Relaxed surfaces of TaV2O6 (P42/mnm)

Miller indices refer to the conventional cell with roughly a = 4.6 Å, c = 8.9 Å. A slab's termination, or an adsorbate's site, needn't be the most stable one. Unless it was free, the lattice is the bulk crystal's, which may come from another functional.

A (110) slab (48 O, 8 Ta and 16 V atoms, net moment 24 μB), relaxed in r2SCAN with the first 30 atoms held:
72
Lattice="6.4926 0 0 0 8.9912 0 0 0 27.2614" pbc="T T F"
Ta 0 0 12.008
O 1.311 1.497 12.008
V 3.246 1.502 12.008
O 5.181 1.497 12.008
V 0 2.994 12.008
O 1.263 4.496 12.008
Ta 3.246 4.496 12.008
O 5.23 4.496 12.008
V 0 5.997 12.008
O 1.311 7.494 12.008
V 3.246 7.489 12.008
O 5.181 7.494 12.008
O 3.246 0 13.27
O 3.246 2.999 13.319
O 3.246 5.993 13.319
O 0 2.999 13.943
O 0 5.993 13.943
O 0 0 13.991
Ta 3.246 0 15.254
V 0 1.502 15.254
O 1.935 1.497 15.254
O 4.558 1.497 15.254
V 3.246 2.994 15.254
Ta 0 4.496 15.254
O 1.984 4.496 15.254
O 4.509 4.496 15.254
V 3.246 5.997 15.254
V 0 7.489 15.254
O 1.935 7.494 15.254
O 4.558 7.494 15.254
O 0 0 7.537
O 0 2.924 7.523
O 0 6.067 7.523
V 0 1.481 8.526
O 1.997 1.472 8.521
O 4.496 1.472 8.521
V 0 7.51 8.526
O 1.997 7.519 8.521
O 4.496 7.519 8.521
O 2.009 4.496 8.558
O 4.483 4.496 8.558
Ta 0 4.496 8.706
V 3.246 2.995 8.843
V 3.246 5.996 8.843
Ta 3.246 0 8.875
O 0 0 10.006
O 0 3.006 10.039
O 0 5.985 10.039
O 3.246 0 10.699
O 3.246 3.004 10.657
O 3.246 5.987 10.657
O 0 0 16.562
O 0 3.004 16.604
O 0 5.987 16.604
O 3.246 3.006 17.223
O 3.246 5.985 17.223
O 3.246 0 17.255
Ta 0 0 18.386
V 0 2.995 18.418
V 0 5.996 18.418
Ta 3.246 4.496 18.556
O 1.249 1.472 18.74
V 3.246 1.481 18.736
O 5.243 1.472 18.74
O 1.237 4.496 18.704
O 5.256 4.496 18.704
O 1.249 7.519 18.74
V 3.246 7.51 18.736
O 5.243 7.519 18.74
O 3.246 0 19.725
O 3.246 2.924 19.738
O 3.246 6.067 19.738

A (101) slab (36 O, 6 Ta and 12 V atoms, net moment 18 μB), relaxed in r2SCAN with the first 18 atoms held:
54
Lattice="4.591 0 0 0 10.0955 0 0 0 26.0906" pbc="T T F"
O 0.927 5.008 11.539
O 1.368 10.056 11.539
V 0 3.254 11.684
V 2.295 8.301 11.684
O 3.698 1.51 11.796
O 3.188 6.558 11.796
O 1.368 2.627 12.9
O 0.927 7.675 12.9
Ta 2.295 0.872 13.045
Ta 0 5.92 13.045
O 3.664 4.165 13.19
O 3.223 9.213 13.19
O 0.893 0.234 14.294
O 1.403 5.282 14.294
V 2.295 3.538 14.407
V 0 8.586 14.407
O 3.223 1.784 14.552
O 3.664 6.832 14.552
O 1.737 1.871 7.345
O 0.558 6.918 7.345
O 3.456 4.032 7.487
O 3.43 9.08 7.487
V 2.411 0.313 7.89
V 4.475 5.361 7.89
O 1.28 4.716 8.842
O 1.016 9.763 8.842
Ta 2.285 3.015 8.867
Ta 0.01 8.062 8.867
O 3.382 1.323 9.08
O 3.505 6.371 9.08
O 0.984 2.347 10.114
O 1.311 7.395 10.114
O 3.291 3.874 10.338
O 3.595 8.922 10.338
V 0.038 0.581 10.366
V 2.257 5.629 10.366
V 4.553 1.163 15.724
V 2.334 6.211 15.724
O 0.996 2.918 15.753
O 1.3 7.966 15.753
O 3.28 4.445 15.976
O 3.607 9.493 15.976
O 1.209 0.421 17.011
O 1.086 5.469 17.011
O 3.575 2.077 17.248
Ta 4.581 3.777 17.224
O 3.311 7.124 17.248
Ta 2.306 8.825 17.224
V 2.18 1.431 18.2
V 0.116 6.479 18.2
O 1.161 2.76 18.603
O 1.135 7.808 18.603
O 4.033 4.921 18.746
O 2.854 9.969 18.746

A (210) slab (60 O, 10 Ta and 20 V atoms, net moment 30 μB), relaxed in r2SCAN with the first 36 atoms held:
90
Lattice="8.9912 0 0 0 10.2657 0 0 0 25.7977" pbc="T T F"
O 1.497 6.969 11.359
O 4.496 7.015 11.374
O 7.494 6.969 11.359
O 0 1.426 11.602
O 2.999 1.441 11.556
O 5.993 1.441 11.556
Ta 0 8.213 11.774
V 2.994 8.213 11.774
V 5.997 8.213 11.774
O 0 4.734 11.945
O 2.999 4.718 11.991
O 5.993 4.718 11.991
O 4.496 9.411 12.173
O 1.497 9.457 12.188
O 7.494 9.457 12.188
V 1.502 1.027 12.8
Ta 4.496 1.027 12.8
V 7.489 1.027 12.8
O 1.497 2.862 13.412
O 4.496 2.908 13.427
O 7.494 2.862 13.412
O 2.999 7.601 13.609
O 5.993 7.601 13.609
O 0 7.585 13.655
Ta 0 4.106 13.827
V 2.994 4.106 13.827
V 5.997 4.106 13.827
O 0 0.627 13.998
O 2.999 0.612 14.044
O 5.993 0.612 14.044
O 4.496 5.304 14.226
O 1.497 5.35 14.241
O 7.494 5.35 14.241
V 1.502 7.186 14.853
Ta 4.496 7.186 14.853
V 7.489 7.186 14.853
O 2.993 9.149 7.546
O 5.998 9.149 7.546
O 0 9.371 7.545
V 1.474 9.351 8.56
V 7.517 9.351 8.56
Ta 4.496 9.381 8.723
O 4.496 0.943 9.04
O 1.49 0.964 9.047
O 7.501 0.964 9.047
O 2.913 5.54 9.623
O 6.078 5.54 9.623
O 0 5.572 9.635
V 2.972 2.079 9.812
V 6.019 2.079 9.812
Ta 0 2.026 9.864
O 1.417 3.328 9.928
O 4.496 3.29 9.92
O 7.574 3.328 9.928
O 0 8.84 9.886
O 3.024 8.844 9.974
O 5.967 8.844 9.974
V 1.477 5.237 10.585
V 7.514 5.237 10.585
Ta 4.496 5.166 10.77
O 4.496 9.031 15.557
Ta 0 0.062 15.742
O 0 3.428 15.716
O 3.032 3.45 15.688
O 5.96 3.45 15.688
O 1.486 9.012 15.696
O 7.505 9.012 15.696
V 3.004 0.021 15.794
V 5.987 0.021 15.794
O 0 6.819 16.144
O 3.007 6.756 16.122
O 5.984 6.756 16.122
O 1.442 1.133 16.462
O 4.496 1.071 16.529
O 7.549 1.133 16.462
Ta 4.496 3.074 16.94
V 1.47 3.002 17.136
V 7.521 3.002 17.136
O 1.456 4.835 17.631
O 7.535 4.835 17.631
O 4.496 4.852 17.781
Ta 0 6.168 17.854
V 3.019 6.26 17.922
V 5.973 6.26 17.922
O 0 2.673 18.081
O 2.877 2.654 18.07
O 6.114 2.654 18.07
O 4.496 7.139 18.441
O 1.533 7.04 18.663
O 7.458 7.04 18.663
